Relaxed crystal structures

LaMnSi (P4/nmm), relaxed in revTPSS:
{"group": "P4/nmm", "origin": 2, "cell": {"a": 3.976, "c": 7.68}, "sites": [["La", "2c", 0.25, 0.25, 0.3215], ["Mn", "2a", 0.75, 0.25, 0], ["Si", "2c", 0.25, 0.25, 0.8246]]}

Ru2FeSi (R-3m), relaxed in r2SCAN:
{"group": "R-3m", "cell": {"a": 4.162, "c": 20.307}, "sites": [["Ru", "3a", 0, 0, 0], ["Ru", "3b", 0, 0, 0.5], ["Ru", "6c", 0, 0, 0.2542], ["Fe", "6c", 0, 0, 0.1253], ["Si", "6c", 0, 0, 0.3772]]}
